Relaxed structures from a DFT study of interstitial H near the interface of amorphous SiO2 on amorphous InGaZnO4

They can include metastable forms and reference structures, such as a clean host or a free molecule. Learned potentials proposed many of the starting structures, and made any amorphous part.

A periodic cell (Ga20HIn20O150Si35Zn20, charge -1), relaxed in HSE06:
246
Lattice="11 0 0 0 11 0 0 0 26.3236" pbc="T T T"
Si 9.327 10.03 0.095
O 7.636 9.934 0.154
O 9.77 0.509 0.362
O 6.744 1.873 0.378
O 4.664 3.739 0.545
O 1.567 7.48 0.535
Zn 8.883 2.117 0.604
Zn 0.452 5.776 0.646
Ga 6.307 0.141 0.709
O 2.199 2.498 0.735
O 2.194 10.467 0.82
In 5.397 5.775 0.904
O 9.543 6.024 1.004
O 6.657 7.426 1.126
O 9.992 9.014 1.193
In 8.627 7.558 1.905
Zn 3 3.865 2.023
Ga 0.966 8.663 1.973
In 1.962 0.994 2.22
O 9.088 3.171 2.187
O 1.077 4.711 2.231
O 6.101 10.734 2.459
O 4.351 5.373 2.67
Zn 4.676 9.346 2.756
Ga 10.707 3.579 2.906
O 2.758 8.427 2.856
O 6.027 2.791 3.113
O 0.014 7.434 3.116
O 0.81 10.219 3.13
O 0.475 1.968 3.31
O 3.571 10.909 3.341
Zn 7.915 2.445 3.51
O 3.16 2.505 3.468
O 8.201 8.484 3.688
Ga 5.608 4.455 3.76
Zn 3.706 6.954 3.768
Zn 7.456 10.244 3.849
In 5.098 1.174 4.003
O 7.062 5.551 3.982
Zn 0.814 5.86 4.016
O 8.64 0.733 4.222
Ga 2.305 9.831 4.176
O 5.19 8.159 4.255
O 10.365 4.49 4.522
In 10.709 0.558 4.654
In 9.996 8.112 4.809
Zn 6.882 7.343 4.882
O 2.493 6.097 4.993
Ga 2.636 2.183 5.22
O 6.184 10.826 5.23
O 1.828 0.526 5.407
O 7.374 2.956 5.439
O 4.816 4.48 5.416
In 8.319 4.866 5.574
O 2.753 8.982 5.707
O 10.673 9.774 5.724
O 4.35 1.859 5.924
O 8.662 6.907 5.876
Zn 5.072 9.31 5.976
O 0.3 6.965 6.098
O 10.201 1.806 6.3
O 1.944 3.551 6.295
Zn 10.934 3.62 6.282
Ga 3.276 4.947 6.328
In 8.03 1.155 6.359
Ga 2.016 7.491 6.532
Ga 5.705 3.35 6.653
O 6.245 7.914 6.923
O 9.612 4.728 7.305
In 2.083 10.449 7.277
O 6.854 4.673 7.356
O 8.25 10.382 7.373
O 3.279 6.422 7.461
Ga 10.107 6.578 7.499
O 6.222 1.71 7.595
Zn 10.117 9.744 7.6
O 4.279 10.134 7.603
Ga 4.554 0.94 7.722
O 4.088 3.873 7.888
Ga 7.57 8.75 7.899
O 1.635 8.56 8.129
O 2.784 1.284 8.169
Zn 5.357 6.756 8.241
Zn 10.465 1.633 8.331
O 9.278 8.056 8.276
O 8.574 2.14 8.439
O 0.379 10.93 8.437
Ga 2.453 3.044 8.484
Ga 8.02 3.95 8.601
O 0.618 3.221 8.817
O 0.477 6.11 8.764
Ga 6.886 1.425 9.404
In 2.291 7.028 9.473
O 4.313 7.773 9.599
O 6.867 9.12 9.576
O 5.058 0.751 9.706
Ga 10.778 4.672 9.657
Zn 4.932 4.196 9.783
O 6.69 3.236 9.87
O 8.934 4.939 9.884
O 6.138 5.881 9.909
In 4.774 9.701 9.873
Zn 0.937 9.749 10.044
O 3.185 3.109 10.268
O 3.484 5.692 10.637
O 2.791 10.242 10.72
O 10.283 10.411 10.834
O 7.687 0.698 10.887
In 8.373 9.623 10.898
In 3.134 1.215 11.037
Ga 7.712 5.942 11.055
O 1.329 8.069 11.114
O 0.515 5.015 11.328
Ga 4.926 6.813 11.274
O 9.748 2.57 11.436
Zn 2.394 4.383 11.531
O 8.907 7.319 11.552
Ga 10.545 0.952 11.838
In 7.714 2.716 11.78
O 1.249 1.636 12.002
H 6.411 6.993 11.995
O 4.641 8.687 12.065
O 5.696 2.506 12.321
In 0.05 6.936 12.317
O 7.478 4.701 12.432
Zn 10.561 3.884 12.624
In 2.638 8.922 12.762
O 7.493 9.514 12.773
O 3.58 1.197 13.104
O 4.46 5.726 13.133
O 9.886 0.085 13.395
O 2.088 6.892 13.433
Zn 8.383 7.884 13.443
O 2.35 4.21 13.477
Ga 5.694 9.26 13.542
Zn 7.865 0.258 13.597
Si 5.102 1.603 13.552
O 10.275 8.415 13.635
O 5.892 0.187 13.719
O 10.157 5.538 13.651
In 5.91 4.325 13.833
O 1.294 10.116 13.766
Si 3.026 5.655 13.931
In 1.87 2.119 14.005
O 8.195 2.141 13.966
Si 10.751 9.883 14.118
O 10.822 2.723 14.162
O 6.65 7.897 14.5
O 4.037 9.235 14.566
O 5.117 2.64 14.759
Si 9.416 2.567 14.96
Si 9.707 5.473 15.201
O 9.038 4.041 15.534
O 6.316 5.383 15.484
O 3.311 5.671 15.528
O 8.628 6.669 15.462
Si 6.985 6.792 15.651
O 10.28 10.022 15.68
O 2.09 2.013 15.976
O 10.996 5.669 16.147
Si 4.02 9.704 16.12
O 9.652 1.55 16.192
O 5.329 10.623 16.332
O 7.851 10.763 16.549
Si 9.452 0.012 16.643
O 2.707 10.52 16.565
Si 3.54 5.133 17.034
O 4.366 3.769 17.077
O 6.628 7.389 17.109
O 4.199 8.473 17.137
Si 2.447 1.02 17.155
Si 6.469 0.204 17.285
O 6.285 1.806 17.415
Si 0.538 5.5 17.642
O 2.051 4.935 17.671
Si 4.936 2.553 17.939
Si 5.227 7.503 17.904
O 3.762 1.448 18.02
O 4.397 6.127 17.992
O 1.256 0.978 18.246
O 9.935 10.768 18.158
O 0.532 6.986 18.297
O 10.553 4.54 18.504
O 6.406 10.567 18.775
Si 10.905 0.708 19.045
O 10.051 2.057 19.31
O 5.333 3.109 19.415
O 5.694 8.087 19.354
O 2.569 8.106 19.622
Si 1.131 7.369 19.73
Si 10.322 3.568 19.77
Si 5.828 9.61 19.926
O 4.307 9.963 20.376
O 0.255 0.008 20.451
O 3.108 3.979 20.487
O 0.138 8.376 20.511
O 1.338 6.019 20.578
O 0.638 3.515 20.693
Si 4.694 3.84 20.681
O 9.101 4.099 20.712
O 5.236 5.357 20.871
Si 3.3 8.816 20.886
Si 1.758 4.567 21.113
Si 0.579 9.708 21.331
O 6.705 9.764 21.265
O 2.144 9.563 21.729
O 4.027 7.65 21.761
O 4.995 2.989 22.018
Si 4.993 6.396 22.08
Si 8.827 3.937 22.296
O 6.462 6.929 22.437
O 7.566 2.975 22.546
O 1.892 4.725 22.708
O 10.794 9.805 22.715
O 8.886 8.001 22.834
Si 6.737 10.332 22.795
O 6.068 0.802 22.895
Si 6.123 2.4 23.002
O 10.169 3.419 23.024
O 8.519 5.377 23.023
O 8.314 10.561 23.127
Si 7.841 6.848 23.227
O 4.35 5.552 23.329
Si 9.418 9.429 23.419
O 6.076 9.32 23.837
Si 2.901 5.065 23.906
O 5.79 2.878 24.511
Si 10.581 3.441 24.597
O 2.36 6.36 24.729
O 0.75 2.358 24.845
O 2.962 3.706 24.794
O 7.583 6.894 24.833
O 9.699 9.34 24.996
O 3.004 0.932 25.102
O 2.839 9.089 25.086
O 10.906 4.929 25.195
O 9.152 3.168 25.343
Si 2.263 2.369 25.444
In 6.192 8.435 25.643
In 8.715 5.254 25.656
Si 2.756 7.582 25.719
Si 3.191 10.489 25.882
Si 5.97 3.194 26.086
O 4.309 7.271 26.186
O 6.891 4.536 26.311
O 4.799 10.31 26.307

A periodic cell (Ga20HIn20O150Si35Zn20, charge -1), relaxed in HSE06:
246
Lattice="11 0 0 0 11 0 0 0 26.3236" pbc="T T T"
O 6.852 4.581 0.026
O 4.74 10.359 0
Si 9.281 10.096 0.069
O 7.591 9.995 0.152
O 9.721 0.578 0.329
O 6.683 1.926 0.409
O 1.538 7.534 0.531
Zn 8.824 2.173 0.594
O 4.611 3.809 0.556
Zn 0.436 5.837 0.57
Ga 6.249 0.186 0.719
O 2.152 2.536 0.706
O 2.126 10.491 0.821
In 5.379 5.835 0.952
O 9.537 6.095 0.984
O 6.658 7.472 1.104
O 9.969 9.092 1.164
In 8.625 7.623 1.9
Ga 0.919 8.757 1.939
Zn 2.986 3.908 1.991
O 9.031 3.292 2.135
In 1.921 1.053 2.199
O 1.054 4.783 2.167
O 6.041 10.798 2.474
O 4.307 5.443 2.698
Ga 10.671 3.667 2.829
Zn 4.614 9.42 2.759
O 2.701 8.505 2.853
O 10.939 7.544 3.105
O 0.729 10.284 3.145
O 0.4 2.04 3.227
O 5.95 2.874 3.169
O 3.102 2.534 3.415
O 3.519 10.968 3.367
Zn 7.837 2.619 3.47
O 8.132 8.577 3.645
Ga 5.556 4.542 3.824
Zn 3.648 7.03 3.777
Zn 7.454 10.358 3.82
O 7.007 5.665 3.92
Zn 0.799 5.959 3.89
In 5.051 1.232 4.056
O 8.535 0.935 4.171
Ga 2.237 9.904 4.173
O 5.118 8.252 4.286
O 10.325 4.625 4.425
In 10.617 0.678 4.601
In 9.921 8.237 4.8
Zn 6.831 7.438 4.869
O 2.393 6.197 4.955
Ga 2.534 2.209 5.161
O 6.233 10.914 5.266
O 1.684 0.569 5.399
In 8.4 5.001 5.419
O 7.331 3.227 5.504
O 4.765 4.601 5.472
O 2.56 9.071 5.729
O 10.089 10.014 5.719
O 8.586 7 5.843
O 4.188 1.812 5.914
Zn 5.104 9.364 5.981
O 1.808 3.631 6.06
O 0.18 7.172 6.137
O 10.138 1.963 6.21
Zn 10.882 3.763 6.223
In 7.971 1.319 6.298
Ga 3.114 4.972 6.295
Ga 1.907 7.569 6.544
Ga 5.617 3.578 6.808
O 6.244 7.98 6.954
O 9.535 4.853 7.272
In 2.089 10.559 7.299
O 2.99 6.408 7.449
O 6.179 1.913 7.508
Ga 10.017 6.708 7.528
O 4.254 10.162 7.537
Ga 4.606 0.971 7.722
O 6.652 4.908 7.697
Zn 9.96 10.011 7.66
O 3.933 3.946 7.799
O 7.932 10.722 7.787
Ga 7.489 8.879 7.951
Zn 10.54 1.818 8.234
O 9.229 8.267 8.203
O 1.67 8.683 8.248
O 8.633 2.235 8.329
Zn 5.643 6.515 8.342
O 0.355 0.084 8.353
O 2.861 1.298 8.364
Ga 2.571 3.083 8.669
Ga 7.975 3.969 8.676
O 0.729 3.347 8.819
O 0.342 6.26 8.821
Ga 7.141 1.146 9.204
In 2.317 6.98 9.423
O 4.459 7.541 9.507
O 5.282 0.577 9.565
Ga 10.767 4.747 9.653
O 6.889 8.871 9.688
In 4.846 9.535 9.751
O 6.836 2.997 9.877
O 8.93 4.91 9.942
Zn 1.03 9.597 9.981
O 3.36 3.046 10.42
Zn 5.223 3.779 10.568
O 6.142 5.655 10.599
O 3.262 5.689 10.737
O 2.992 10.095 10.742
O 7.854 0.474 10.792
O 10.413 10.251 10.765
In 8.515 9.379 10.909
In 3.199 1.08 11.033
O 1.454 8.012 11.156
O 9.832 2.407 11.356
O 0.466 4.932 11.356
Ga 7.894 5.832 11.395
Ga 4.746 6.624 11.368
O 9.154 7.28 11.4
Zn 2.298 4.277 11.577
In 7.798 2.389 11.726
Ga 10.631 0.802 11.75
O 1.33 1.493 11.954
O 4.769 8.369 12.123
O 5.696 2.455 12.185
In 0.146 6.884 12.318
O 7.819 4.327 12.546
Zn 10.348 3.839 12.576
H 7.191 6.644 12.795
In 2.727 8.809 12.786
O 7.572 9.347 12.789
O 3.631 1.183 13.118
O 4.588 5.566 13.114
O 9.968 10.964 13.324
O 2.212 6.781 13.438
O 5.953 0.124 13.547
Si 5.174 1.558 13.479
O 2.435 4.108 13.509
Zn 8.418 7.704 13.479
Zn 7.953 0.064 13.632
O 10.168 5.515 13.646
Ga 5.783 9.158 13.558
O 10.314 8.306 13.669
O 1.356 9.993 13.783
In 6.201 4.276 13.908
Si 3.139 5.537 13.931
O 8.242 1.946 13.976
In 1.865 2.049 13.969
O 10.829 2.682 14.1
Si 10.804 9.781 14.108
O 4.086 9.235 14.523
O 5.351 2.579 14.688
O 6.682 8.088 14.82
Si 9.449 2.481 14.929
Si 9.719 5.404 15.19
O 9.012 3.967 15.459
O 6.308 5.46 15.5
O 3.401 5.614 15.524
O 8.664 6.615 15.494
O 10.294 9.978 15.657
Si 7.038 6.829 15.764
O 2.148 1.91 15.932
O 0.017 5.554 16.129
Si 4.103 9.677 16.09
O 9.739 1.512 16.189
O 5.359 10.681 16.259
O 7.883 10.766 16.54
O 2.771 10.43 16.598
Si 9.491 10.976 16.63
Si 3.586 5.099 17.039
Si 2.49 0.946 17.138
O 4.416 3.733 17.075
O 4.383 8.443 17.079
Si 6.491 0.195 17.262
O 6.757 7.238 17.305
O 6.32 1.793 17.46
Si 0.568 5.453 17.624
O 2.085 4.899 17.651
O 3.786 1.411 18.015
Si 4.954 2.52 17.965
O 4.401 6.109 18.017
Si 5.295 7.449 17.957
O 9.964 10.726 18.146
O 1.285 0.927 18.218
O 0.544 6.957 18.242
O 10.58 4.515 18.504
O 6.384 10.506 18.728
Si 10.932 0.682 19.02
O 10.084 2.035 19.277
O 5.309 3.082 19.449
O 5.663 8.067 19.421
O 2.547 8.109 19.58
Si 1.11 7.367 19.683
Si 10.323 3.542 19.761
Si 5.795 9.613 19.923
O 0.267 0.007 20.439
O 4.269 9.97 20.354
O 3.08 3.998 20.486
O 1.306 6.023 20.544
O 0.112 8.376 20.459
O 0.616 3.514 20.719
Si 4.662 3.838 20.696
O 9.069 4.055 20.67
O 5.228 5.347 20.881
Si 3.272 8.808 20.855
Si 1.729 4.585 21.11
Si 0.556 9.692 21.306
O 6.66 9.826 21.261
O 3.982 7.64 21.736
O 2.115 9.533 21.715
O 4.93 2.999 22.048
Si 4.966 6.407 22.068
Si 8.78 3.955 22.255
O 6.42 6.975 22.423
O 7.508 3.015 22.534
O 1.864 4.781 22.701
O 10.766 9.799 22.687
O 8.841 8.038 22.815
Si 6.708 10.376 22.795
O 6.033 0.838 22.938
O 8.487 5.415 22.933
Si 6.078 2.437 23.023
O 10.114 3.44 23.002
O 8.291 10.605 23.096
Si 7.809 6.87 23.193
O 4.328 5.577 23.331
Si 9.381 9.463 23.394
O 6.061 9.354 23.838
Si 2.879 5.092 23.902
O 5.761 2.933 24.532
Si 10.525 3.482 24.571
O 0.694 2.4 24.823
O 2.93 3.717 24.767
O 2.346 6.373 24.755
O 7.556 6.899 24.801
O 9.646 9.392 24.975
O 2.936 0.949 25.091
O 2.807 9.118 25.082
O 10.854 4.973 25.156
O 9.097 3.22 25.326
Si 2.208 2.396 25.419
In 6.179 8.462 25.633
In 8.671 5.294 25.673
Si 2.738 7.615 25.726
Si 3.137 10.518 25.883
Si 5.92 3.251 26.108
O 4.29 7.317 26.202

A periodic cell (Ga40HIn40O300Si70Zn40, charge +1), relaxed in HSE06:
491
Lattice="11 11 0 -11 11 0 0 0 26.3236" pbc="T T T"
O -6.236 10.326 0.004
O 4.757 10.314 0.014
Si -1.688 10.075 0.095
Si 9.316 10.096 0.081
O -3.378 9.975 0.184
O 7.625 9.975 0.163
O -1.232 11.544 0.408
O 9.754 11.562 0.422
O -4.278 12.905 0.428
O 6.715 12.909 0.412
O 1.547 7.496 0.518
O 1.557 18.504 0.521
Zn -2.163 2.162 0.593
Zn 0.434 5.806 0.588
Zn -2.146 13.143 0.57
O -6.351 14.765 0.574
O 4.646 14.771 0.567
Zn 0.441 16.819 0.577
O 2.156 2.507 0.718
Ga -4.731 11.164 0.715
Ga 6.276 11.166 0.697
O 2.172 13.51 0.718
O -8.855 10.458 0.812
O 2.13 10.455 0.804
In -5.605 5.806 0.914
In 5.393 5.81 0.92
O -1.471 6.044 1
O -1.465 17.056 0.994
O -4.342 7.454 1.122
O 6.649 7.465 1.104
O -0.996 20.052 1.143
O -1.011 9.042 1.174
In -2.38 7.592 1.893
Ga 0.912 8.725 1.909
In -2.379 18.619 1.851
Ga 0.919 19.734 1.908
Zn 2.992 3.878 1.962
Zn 3.002 14.886 1.97
O -1.944 3.227 2.183
O 1.053 4.746 2.2
In -9.106 12.013 2.19
In 1.89 12.017 2.176
O -1.944 14.236 2.151
O 1.051 15.746 2.182
O -4.977 10.788 2.475
O 6.031 10.811 2.458
O 4.298 5.419 2.671
Zn -6.415 9.399 2.729
Zn 4.589 9.416 2.676
O 4.316 16.432 2.677
O -8.304 8.476 2.848
O 2.689 8.48 2.834
Ga -0.311 14.622 2.845
Ga -0.313 3.625 2.869
O -0.038 7.491 3.095
O -10.272 10.275 3.11
O 0.724 10.264 3.117
O -0.04 18.503 3.089
O -5.017 13.84 3.201
O 5.989 13.878 3.189
O 0.462 2.035 3.344
O 3.492 10.958 3.324
O 0.435 13.018 3.293
O -7.514 10.94 3.368
O -7.866 13.53 3.416
Zn -3.158 13.489 3.397
O 3.115 13.548 3.432
Zn 7.848 13.525 3.473
O 8.156 8.584 3.619
Zn 3.648 7.01 3.728
O -2.841 8.556 3.669
Zn -3.609 10.305 3.833
Zn 7.399 10.333 3.819
Ga -5.471 15.513 3.788
Ga 5.543 15.542 3.806
Zn 3.647 18.009 3.759
Zn 0.804 5.917 3.904
O -4.01 16.62 3.872
Zn 0.797 16.92 3.877
O -3.995 5.646 3.954
In -5.994 12.212 4.016
In 5.012 12.239 3.981
Ga 2.227 9.873 4.142
O 5.119 8.247 4.206
Ga -8.794 9.857 4.166
O -2.464 11.858 4.205
O 8.542 11.863 4.231
O -5.881 8.237 4.274
O -0.666 4.559 4.488
O -0.651 15.532 4.483
In -0.384 0.627 4.642
In -0.378 11.631 4.622
Zn 6.821 7.428 4.769
In -1.036 8.184 4.779
In -1.074 19.173 4.77
Zn -4.168 7.425 4.875
O 2.394 17.15 4.941
O 2.414 6.18 4.965
Ga -8.499 13.211 5.13
O 6.152 10.936 5.234
Ga 2.53 13.212 5.157
O -4.838 10.913 5.26
In -2.599 15.962 5.31
In -2.6 4.972 5.395
O -9.293 11.562 5.403
O 1.713 11.567 5.38
O -6.256 15.597 5.453
O 4.742 15.598 5.465
O -3.732 14.211 5.618
O 7.295 14.192 5.593
O -8.438 9.013 5.72
O 2.641 9.054 5.7
O -0.506 9.877 5.726
O -0.495 20.852 5.713
O -2.461 17.968 5.783
O -2.374 6.979 5.858
Zn 5.038 9.389 5.903
O -6.806 12.895 5.897
O 4.224 12.884 5.881
Zn -5.954 9.335 5.968
O 0.23 7.07 6.127
O 0.142 18.017 6.118
O 1.811 3.597 6.155
O 1.844 14.566 6.249
O -0.914 1.874 6.3
Zn -0.152 3.665 6.292
Ga 3.116 4.95 6.278
In -3.089 12.268 6.303
In 7.907 12.261 6.346
O -0.907 12.868 6.279
Zn -0.159 14.668 6.324
Ga 3.121 15.984 6.284
Ga 1.955 7.545 6.503
Ga 1.845 18.526 6.529
Ga -5.396 14.518 6.732
Ga 5.646 14.565 6.745
O -4.768 7.96 6.936
O 6.173 7.995 6.853
In 1.976 10.505 7.241
O -1.527 4.81 7.294
In -9.048 10.49 7.257
O -1.624 15.808 7.263
O 3.187 6.44 7.414
O 8.109 10.51 7.449
Ga -0.967 6.658 7.497
O -6.796 10.149 7.541
O 4.249 10.176 7.547
O -2.89 10.558 7.494
O -4.92 12.815 7.544
O 2.922 17.362 7.462
Ga -1.024 17.627 7.522
Zn -1.009 9.877 7.597
Ga -6.556 11.97 7.62
Ga 4.477 12.003 7.612
O 6.104 12.871 7.582
Zn -1.02 20.845 7.583
O -4.393 4.95 7.659
O -4.557 15.921 7.744
O 3.912 3.92 7.886
Zn 5.268 6.623 7.938
Ga 7.467 8.818 7.86
Ga -3.479 8.853 7.879
O 3.981 14.897 7.902
O 1.663 8.618 8.186
O -8.288 12.264 8.229
O 2.717 12.274 8.153
O -1.836 19.129 8.236
O 1.558 19.627 8.209
Zn -0.643 1.686 8.322
O -1.773 8.154 8.272
Zn -0.658 12.667 8.316
Zn -5.284 6.649 8.408
O -10.733 10.985 8.436
O -2.541 13.24 8.377
O 8.469 13.259 8.431
Ga 2.368 14.03 8.447
O 0.297 10.98 8.456
Ga -3.081 15.046 8.537
Ga 2.417 3.024 8.568
Ga -3.025 4.063 8.586
O 0.529 14.271 8.708
O 0.584 3.256 8.785
O 0.423 6.159 8.756
O 0.306 17.167 8.816
Ga -4.189 12.376 9.254
In 2.312 6.982 9.418
Ga 6.765 12.551 9.37
In 2.259 17.963 9.412
O -6.674 7.62 9.492
O 4.441 7.618 9.483
O -4.176 9.032 9.585
O 6.822 9.126 9.574
O -5.983 11.678 9.649
Ga -0.201 4.701 9.657
In -6.266 9.598 9.699
In 4.74 9.644 9.661
O 5.006 11.749 9.659
Ga -0.254 15.665 9.671
Zn 4.78 15.094 9.835
O -2.038 4.911 9.922
O -4.389 14.196 9.87
O 6.602 14.357 9.913
Zn -6.07 15.203 9.919
O -2.097 15.817 9.915
Zn 0.946 9.638 9.98
Zn 0.905 20.634 9.99
O 3.07 14.021 10.248
O -7.793 14.056 10.319
O -4.718 6.139 10.433
O 3.477 5.636 10.642
O 3.447 16.553 10.598
O 2.869 10.122 10.714
O -3.329 11.589 10.671
In 8.316 9.825 10.788
O -8.145 10.122 10.77
O 7.636 11.799 10.793
O -4.751 16.815 10.817
In -2.628 9.557 10.868
O -0.667 10.242 10.902
O 10.297 10.375 10.85
In -7.809 12.118 11.006
In 3.175 12.121 11.001
O 1.423 7.989 11.113
O 1.37 18.983 11.113
Ga -3.072 5.854 11.2
O 0.541 4.988 11.331
Ga -6.241 6.712 11.321
Ga 4.82 6.821 11.272
Ga -3.013 16.675 11.342
O -1.212 2.512 11.444
O -1.195 13.355 11.419
O 0.442 15.904 11.363
In -3.227 13.519 11.541
Zn 2.286 15.264 11.532
Zn 2.385 4.313 11.56
O -2.017 7.292 11.643
In 7.755 13.697 11.789
O -1.99 18.113 11.759
Ga -0.383 0.91 11.86
Ga -0.355 11.794 11.873
O 1.323 1.58 11.996
O 4.765 8.543 12.039
O 1.322 12.511 12.02
O -6.262 8.458 12.063
In 0.134 6.921 12.363
O 5.75 13.53 12.353
In 0.145 17.857 12.381
O -5.027 13.495 12.543
Zn -0.445 3.861 12.62
O -3.375 4.66 12.569
Zn -0.72 14.839 12.635
O -2.902 15.319 12.628
In -8.304 8.886 12.733
In 2.703 8.914 12.741
O 7.574 9.528 12.693
O -3.416 9.443 12.787
O 3.656 12.137 13.065
O -7.312 12.279 13.068
O 4.591 16.711 13.086
O 4.466 5.969 13.222
O 9.966 11.048 13.425
O 2.209 17.838 13.391
O 2.457 4.22 13.493
O 2.083 6.896 13.487
Zn -2.487 7.874 13.541
Ga -5.239 9.146 13.516
Ga 5.775 9.275 13.493
O -1.056 11.031 13.472
Si 5.154 12.569 13.542
O 2.499 15.153 13.457
Zn -2.468 18.998 13.45
O -5.055 11.062 13.625
Si -5.795 12.509 13.603
O -0.771 5.51 13.661
O -0.614 8.371 13.723
O 5.983 11.169 13.676
Zn 7.958 11.214 13.714
O -0.583 19.389 13.698
H 5.24 5.833 13.848
O -9.601 10.123 13.765
O 1.371 10.096 13.78
Zn -3.069 11.123 13.761
O -0.65 16.489 13.762
In 5.993 15.245 13.898
Si 3.143 16.605 13.902
In 1.927 2.089 13.991
Si 3.011 5.675 14.009
In 1.945 13.082 13.988
O 8.261 13.108 13.984
O -0.116 2.701 14.144
Si -0.155 9.845 14.191
O -0.118 13.701 14.163
Si -0.133 20.872 14.156
O -2.729 12.986 14.268
In -4.146 14.617 14.33
O -4.311 7.749 14.416
O 6.782 7.99 14.498
O -6.887 9.209 14.53
O 4.113 9.243 14.49
O 5.148 13.566 14.78
O -5.666 13.358 14.947
O -4.708 16.461 14.912
Si -1.51 2.545 14.968
Si -1.398 13.476 15.095
Si -1.23 5.444 15.209
Si -1.207 16.431 15.252
O -1.899 4.014 15.537
O -4.621 5.308 15.542
O -2.32 6.636 15.458
O -1.951 14.981 15.542
O 3.427 16.626 15.494
O -2.357 17.56 15.474
Si -3.981 17.752 15.522
O 3.345 5.662 15.583
Si -3.966 6.729 15.649
O -0.613 21.016 15.712
O -0.616 9.987 15.754
O -8.817 13.039 15.951
O 2.117 12.96 15.961
O 0.057 5.646 16.148
Si -6.893 9.701 16.089
Si 4.096 9.684 16.067
O -1.251 1.537 16.197
O 0.029 16.613 16.23
O -5.556 10.592 16.295
O 5.408 10.594 16.287
O -1.103 12.52 16.344
O -8.2 10.542 16.497
O 2.783 10.48 16.53
O -3.042 10.816 16.539
O 7.921 10.773 16.483
Si -1.431 10.973 16.734
Si 9.527 11.004 16.654
O 6.567 7.071 17.02
O 4.289 8.409 17.022
Si 3.616 16.118 17.025
Si 3.534 5.083 17.088
O -4.325 7.415 17.059
O -6.75 8.478 17.119
Si -8.495 12.02 17.124
Si 2.496 11.971 17.143
O 4.413 14.739 17.078
O -6.526 14.783 17.082
Si -4.453 11.196 17.285
Si 6.535 11.193 17.252
O 6.331 12.787 17.41
O -4.648 12.797 17.458
O 2.047 4.828 17.683
Si 0.558 5.468 17.66
O 2.128 15.952 17.666
Si 0.608 16.482 17.712
Si 5.231 7.424 17.871
Si -5.716 7.508 17.886
Si 4.977 13.524 17.948
O -7.196 12.446 18.009
O 3.81 12.409 17.999
Si -6.014 13.537 17.965
O 4.479 17.121 17.96
O 4.32 6.114 18.063
O 9.959 10.757 18.178
O 1.307 11.896 18.235
O -9.717 11.951 18.175
O 0.59 6.963 18.285
O -1.014 10.696 18.255
O 0.562 17.979 18.325
O -0.464 4.546 18.51
O -0.367 15.499 18.549
O 6.492 10.533 18.728
O -4.527 10.537 18.757
Si -0.041 0.707 19.034
Si -0.021 11.673 19.093
O -0.897 2.053 19.292
O -5.245 8.075 19.335
O 5.784 8.066 19.256
O -0.879 13.024 19.324
O -5.645 14.086 19.445
O 5.351 14.081 19.427
O 2.606 8.107 19.589
O 2.598 19.091 19.634
Si 1.169 7.373 19.721
Si -0.675 3.564 19.775
Si -0.633 14.53 19.81
Si 1.154 18.372 19.76
Si -5.127 9.596 19.917
Si 5.885 9.581 19.872
O -6.654 9.946 20.344
O 4.357 9.928 20.291
O -10.653 11.025 20.433
O 3.123 3.986 20.475
O 0.187 8.392 20.498
O 0.348 11.024 20.511
O 3.122 15.002 20.457
O 0.171 19.394 20.529
O 1.372 6.031 20.58
O 1.334 17.01 20.594
O 0.643 3.535 20.694
O -1.915 4.07 20.702
Si -6.298 14.826 20.703
Si 4.702 14.836 20.679
O -1.887 15.065 20.701
O 0.668 14.49 20.751
O 5.28 5.328 20.89
Si -7.662 8.814 20.886
Si 3.351 8.804 20.852
O 5.264 16.345 20.88
Si 1.775 4.574 21.11
Si 1.782 15.565 21.126
O 6.722 9.742 21.235
O -4.266 9.768 21.26
Si 0.629 20.73 21.336
Si 0.647 9.696 21.357
O 4.081 7.638 21.715
O 2.216 9.541 21.73
O -8.808 9.569 21.737
O -6.941 7.648 21.762
O -6.037 13.976 22.047
O 4.96 13.993 22.03
Si -5.977 6.394 22.082
Si 5.029 6.387 22.08
Si -2.193 3.942 22.288
Si -2.178 14.957 22.286
O 6.489 6.942 22.435
O -4.514 6.951 22.424
O -3.465 14.039 22.56
O 7.533 14.005 22.558
O 1.912 4.722 22.705
O -0.138 9.771 22.744
O 1.935 15.73 22.715
O -0.179 20.856 22.704
O -2.086 8.016 22.839
Si 6.746 10.345 22.756
Si -4.216 10.353 22.782
O -2.089 19.044 22.834
O -4.891 11.817 22.894
O 6.058 11.806 22.854
O -0.852 3.414 23.012
O -2.47 5.391 23.009
Si -4.884 13.413 23.018
Si 6.098 13.402 23
O -0.844 14.418 23.014
O -2.439 16.415 22.995
O -2.631 10.587 23.075
O 8.322 10.603 23.067
Si -3.138 6.866 23.217
Si -3.124 17.878 23.213
O 4.366 5.565 23.336
O 4.387 16.563 23.349
Si -1.548 9.446 23.409
Si 9.432 9.487 23.389
O 6.096 9.348 23.822
O -4.867 9.353 23.843
Si 2.917 5.066 23.903
Si 2.938 16.067 23.914
O -5.224 13.866 24.538
O 5.761 13.85 24.524
Si -0.439 3.454 24.579
Si -0.431 14.459 24.579
O 2.363 6.351 24.732
O 2.38 17.348 24.747
O 0.729 2.371 24.826
O 2.965 3.706 24.795
O -3.408 6.913 24.823
O 0.736 13.376 24.832
O 2.977 14.701 24.796
O -3.394 17.919 24.821
O -1.319 9.396 24.997
O -1.309 20.445 24.972
O -8.169 9.096 25.074
O 2.825 9.09 25.072
O -8.025 11.933 25.103
O 2.978 11.929 25.103
O -0.114 4.944 25.172
O -0.111 15.95 25.171
O -1.869 3.191 25.334
O -1.864 14.194 25.328
Si 2.239 2.376 25.424
Si 2.248 13.375 25.424
In -2.302 5.274 25.646
In -4.797 8.448 25.633
In 6.192 8.448 25.614
In -2.3 16.273 25.65
Si 2.747 7.585 25.71
Si 2.759 18.592 25.715
Si -7.839 10.493 25.877
Si 3.154 10.486 25.875
Si -5.051 14.218 26.102
Si 5.941 14.217 26.085
O -6.689 7.302 26.198
O 4.3 7.29 26.191
O -4.138 4.56 26.293
O -4.131 15.562 26.313
